Relaxed surfaces of SbGa15Ho8 (P-6m2)

Miller indices refer to the conventional cell with roughly a = 8.4 Å, c = 8.2 Å. A slab's termination, or an adsorbate's site, needn't be the most stable one. Unless it was free, the lattice is the bulk crystal's, which may come from another functional.

A (10-11) slab (30 Ga, 16 Ho and 2 Sb atoms), relaxed in r2SCAN with the first 24 atoms held:
48
Lattice="8.3799 0 0 4.1899 10.9176 0 0 0 24.4116" pbc="T T F"
Ga 4.19 3.048 10.415
Ga 8.38 3.047 10.416
Ga 6.244 8.49 10.434
Ga 10.516 8.49 10.434
Ho 2.125 5.369 10.841
Ho 6.255 5.369 10.841
Ho 4.19 10.826 10.908
Ho 8.38 10.869 10.9
Ga 8.38 7.813 11.195
Ga 2.086 2.246 11.316
Ga 6.294 2.246 11.316
Ga 4.19 7.702 11.32
Ga 2.093 0.634 13.128
Ga 6.287 0.634 13.128
Ga 4.19 6.125 13.092
Sb 8.38 6.094 13.127
Ho 4.19 2.926 13.547
Ho 8.38 2.923 13.59
Ho 6.255 8.449 13.581
Ho 10.504 8.449 13.581
Ga 4.19 10.748 14.031
Ga 8.38 10.741 14.038
Ga 2.24 5.234 14.093
Ga 6.14 5.234 14.093
Sb 4.19 10.877 7.408
Ga 4.19 0.302 7.633
Ga 6.278 5.715 7.766
Ga 10.482 5.715 7.766
Ho 4.19 7.729 8.228
Ho 8.38 7.693 8.211
Ho 2.095 2.267 8.305
Ho 6.285 2.267 8.305
Ga 4.19 4.633 8.503
Ga 8.38 4.625 8.497
Ga 6.425 10.147 8.651
Ga 10.335 10.147 8.651
Ga 8.38 9.137 15.949
Ga 2.082 3.69 16.021
Ga 6.298 3.69 16.021
Ga 4.19 9.154 15.954
Ho 2.085 0.562 16.2
Ho 6.295 0.562 16.2
Ho 4.19 6.057 16.242
Ho 8.38 6.034 16.251
Ga 4.19 2.572 16.615
Ga 8.38 2.564 16.678
Ga 6.286 8.042 16.651
Ga 10.474 8.042 16.651

A (10-11) slab (30 Ga, 16 Ho and 2 Sb atoms), relaxed in r2SCAN with the first 24 atoms held:
48
Lattice="8.3799 0 0 4.1899 10.9176 0 0 0 24.4403" pbc="T T F"
Ga 4.19 6.125 10.347
Ga 2.093 0.634 10.383
Ga 6.287 0.634 10.383
Sb 8.38 6.094 10.382
Ho 4.19 2.926 10.802
Ho 8.38 2.923 10.845
Ho 6.255 8.449 10.836
Ho 10.504 8.449 10.836
Ga 2.24 5.234 11.349
Ga 6.14 5.234 11.349
Ga 4.19 10.748 11.286
Ga 8.38 10.741 11.294
Ga 2.054 3.666 13.111
Ga 6.326 3.666 13.111
Ga 4.19 9.142 13.092
Ga 8.38 9.14 13.093
Ho 2.065 0.545 13.518
Ho 6.315 0.545 13.518
Ho 4.19 6.045 13.577
Ho 8.38 6.002 13.585
Ga 4.19 2.989 13.871
Ga 8.38 2.878 13.997
Ga 6.294 8.34 13.993
Ga 10.466 8.34 13.993
Ga 4.19 3.334 7.732
Ga 8.38 3.315 7.735
Ga 6.278 8.847 7.775
Ga 10.482 8.847 7.775
Ga 8.38 7.608 7.971
Ho 2.118 5.334 8.172
Ho 6.262 5.334 8.172
Ho 4.19 10.831 8.222
Ho 8.38 10.845 8.237
Ga 4.19 7.718 8.443
Ga 2.088 2.253 8.481
Ga 6.291 2.253 8.481
Ga 8.38 1.296 15.93
Ga 6.292 6.732 15.912
Ga 10.468 6.732 15.912
Sb 4.19 1.345 16.079
Ho 2.051 3.691 16.147
Ho 6.329 3.691 16.147
Ho 4.19 8.956 16.103
Ho 8.38 9.027 16.142
Ga 4.19 5.624 16.62
Ga 1.973 0.004 16.69
Ga 6.407 0.004 16.69
Ga 8.38 5.668 16.667

A (11-22) slab (60 Ga, 32 Ho and 4 Sb atoms), relaxed in r2SCAN with the first 36 atoms held:
96
Lattice="11.694 0 0 0 14.5144 0 0 0 27.0989" pbc="T T F"
Ga 8.533 0 12.088
Ga 2.686 4.67 12.088
Ga 8.533 4.838 12.088
Ho 5.646 6.031 12.083
Ho 11.421 6.031 12.093
Sb 2.686 7.257 12.088
Ga 8.533 7.255 12.088
Ga 2.686 12.095 12.088
Ga 8.533 12.106 12.088
Ho 5.604 13.288 12.124
Ho 11.463 13.288 12.052
Ga 2.686 14.467 12.088
Ga 1.289 1.293 13.448
Ga 7.039 1.204 13.543
Ho 9.941 2.453 13.534
Ga 7.033 3.63 13.548
Ho 9.922 9.676 13.515
Ga 1.215 10.909 13.521
Ho 4.142 2.419 13.584
Ga 1.156 3.652 13.578
Ga 7.026 8.462 13.556
Ho 4.124 9.71 13.565
Ga 7.031 10.887 13.551
Ga 1.081 8.551 13.651
Sb 11.378 0 15.011
Ga 5.531 4.848 15.011
Ga 11.378 4.838 15.011
Ho 2.601 6.031 15.047
Ho 8.461 6.031 14.974
Ga 11.378 7.21 15.011
Ga 5.531 7.257 15.011
Ga 11.378 11.928 15.011
Ga 5.531 12.095 15.011
Ho 2.644 13.288 15.006
Ho 8.418 13.288 15.016
Ga 5.531 14.512 15.011
Ga 7.49 10.923 7.736
Ga 1.641 10.918 7.827
Ga 1.599 8.467 7.854
Ga 7.453 8.481 7.873
Ho 4.268 9.647 7.866
Ho 10.129 9.686 7.916
Sb 5.634 0.108 8.837
Ga 5.627 7.133 8.853
Ga 11.53 7.216 9.049
Ga 11.545 12.137 9.075
Ga 0.09 0.065 9.209
Ga 0.09 4.78 9.231
Ho 2.725 6.095 9.188
Ho 8.584 6.112 9.229
Ga 5.825 11.984 9.216
Ho 2.727 13.24 9.22
Ga 5.997 4.736 9.272
Ho 8.561 13.204 9.273
Ga 4.091 3.633 10.331
Ga 10.001 3.646 10.515
Ga 10.044 1.189 10.569
Ho 1.193 2.431 10.581
Ho 7.093 2.392 10.638
Ga 4.515 8.465 10.629
Ga 4.172 10.892 10.63
Ga 10.109 8.434 10.68
Ho 1.197 9.714 10.702
Ho 7.151 9.69 10.741
Ga 10.097 10.903 10.676
Ga 4.309 1.25 10.839
Ga 9.755 8.507 16.26
Ga 3.956 1.177 16.419
Ho 6.913 2.433 16.358
Ho 1.173 2.456 16.397
Ga 3.967 3.646 16.423
Ga 9.55 1.207 16.47
Ga 9.892 3.635 16.468
Ga 4.021 8.446 16.53
Ho 6.971 9.65 16.46
Ho 1.178 9.688 16.518
Ga 4.063 10.904 16.584
Ga 9.974 10.89 16.768
Ho 5.503 5.947 17.826
Ga 8.067 11.993 17.827
Ga 8.239 4.727 17.883
Ho 11.338 5.982 17.879
Ga 2.281 7.322 17.89
Ga 2.281 12.037 17.868
Ho 5.48 13.369 17.87
Ho 11.34 13.353 17.91
Ga 2.519 4.879 18.024
Ga 2.535 14.473 18.05
Ga 8.437 14.391 18.245
Sb 8.43 7.365 18.262
Ga 0.772 1.21 19.245
Ga 6.612 1.224 19.226
Ho 3.935 2.428 19.183
Ho 9.796 2.39 19.233
Ga 0.729 3.661 19.272
Ga 6.574 3.666 19.363

A (0001) slab (30 Ga, 16 Ho and 2 Sb atoms), relaxed in r2SCAN with the first 24 atoms held:
48
Lattice="8.3799 0 0 -4.1899 7.2572 0 0 0 29.5919" pbc="T T F"
Ho 2.125 1.227 11.705
Ho 6.255 1.227 11.705
Ho 0 4.838 11.678
Ho 4.19 4.804 11.705
Sb 0 0 13.766
Ga 4.19 0.047 13.766
Ga 4.19 2.419 13.766
Ga 0 2.587 13.766
Ga 2.136 3.605 13.766
Ga 6.244 3.605 13.766
Ga -1.95 5.964 13.766
Ga 1.95 5.964 13.766
Ho 2.125 1.227 15.826
Ho 6.255 1.227 15.826
Ho 4.19 4.804 15.826
Ho 0 4.838 15.853
Ga 0 0 17.844
Ga 4.19 0.002 17.844
Ga 0 2.409 17.844
Ga 4.19 2.419 17.844
Ga 2.097 3.628 17.844
Ga 6.283 3.628 17.844
Ga -2.104 6.053 17.844
Ga 2.104 6.053 17.844
Ho 2.278 1.315 7.829
Ho 6.102 1.315 7.829
Ho 4.19 4.627 7.829
Ho 0 4.838 7.911
Ga 0 0 9.154
Ga -2.075 3.64 9.582
Ga 2.075 3.64 9.582
Ga 0 7.234 9.582
Ga 0 2.362 9.807
Ga 4.19 2.419 9.831
Ga -2.144 6.076 9.807
Ga 2.144 6.076 9.807
Ho 2.064 1.192 19.87
Ho 6.316 1.192 19.87
Ho 0 4.838 19.879
Ho 4.19 4.874 19.87
Ga 4.19 0.027 21.64
Ga 0 2.44 21.572
Ga 4.19 2.419 21.561
Ga 2.119 3.615 21.64
Ga 6.261 3.615 21.64
Ga -2.077 6.037 21.572
Ga 2.077 6.037 21.572
Sb 0 0 22.546

A (11-20) slab (45 Ga, 24 Ho and 3 Sb atoms), relaxed in r2SCAN with the first 24 atoms held:
72
Lattice="8.1564 0 0 0 14.5144 0 0 0 25.9601" pbc="T T F"
Ho 2.087 2.419 11.86
Ho 6.069 2.419 11.86
Ga 0 4.67 11.86
Ga 4.078 4.848 11.86
Sb 0 7.257 11.86
Ga 4.078 7.257 11.86
Ho 2.061 9.71 11.86
Ho 6.096 9.71 11.86
Ga 0 12.095 11.86
Ga 4.078 12.095 11.86
Ga 0 14.467 11.86
Ga 4.078 14.512 11.86
Ga 0 1.293 13.81
Ga 4.078 8.462 13.946
Ga 0 10.909 13.914
Ho 2.061 13.288 13.925
Ho 6.096 13.288 13.925
Ga 4.078 1.204 13.964
Ga 4.078 3.63 13.957
Ga 0 3.652 13.996
Ho 2.061 6.031 13.985
Ho 6.096 6.031 13.985
Ga 4.078 10.887 13.953
Ga 0 8.551 14.1
Ga 0 7.275 7.336
Ga 0 4.726 7.361
Ga 0 11.861 7.382
Sb 0 0.075 7.466
Ga 4.078 0.053 7.5
Ga 4.078 4.78 7.465
Ga 4.078 7.298 7.469
Ga 4.078 12.047 7.48
Ho 2.137 9.668 7.727
Ho 6.019 9.668 7.727
Ho 2.105 2.435 7.775
Ho 6.051 2.435 7.775
Ga 0 8.477 9.498
Ga 0 3.71 9.642
Ga 4.078 1.174 9.739
Ga 4.078 3.669 9.744
Ho 2.058 6.032 9.72
Ho 6.098 6.032 9.72
Ga 0 10.931 9.723
Ga 4.078 10.917 9.746
Ho 2.038 13.306 9.746
Ho 6.118 13.306 9.746
Ga 0 1.269 9.837
Ga 4.078 8.436 9.752
Sb 0 0.034 16.11
Ga 4.078 0.026 16.085
Ho 2.07 2.458 16.058
Ho 6.086 2.458 16.058
Ga 0 4.81 16.113
Ga 4.078 4.813 16.088
Ga 0 7.277 16.137
Ga 4.078 7.28 16.081
Ho 2.085 9.66 16.058
Ho 6.072 9.66 16.058
Ga 4.078 12.069 16.072
Ga 0 11.866 16.151
Ho 2.047 6.046 18.087
Ho 6.109 6.046 18.087
Ho 2.096 13.259 18.098
Ho 6.061 13.259 18.098
Ga 4.078 1.149 18.334
Ga 4.078 3.687 18.348
Ga 4.078 10.92 18.343
Ga 0 3.719 18.37
Ga 0 8.426 18.373
Ga 4.078 8.396 18.353
Ga 0 10.959 18.483
Ga 0 1.19 18.631
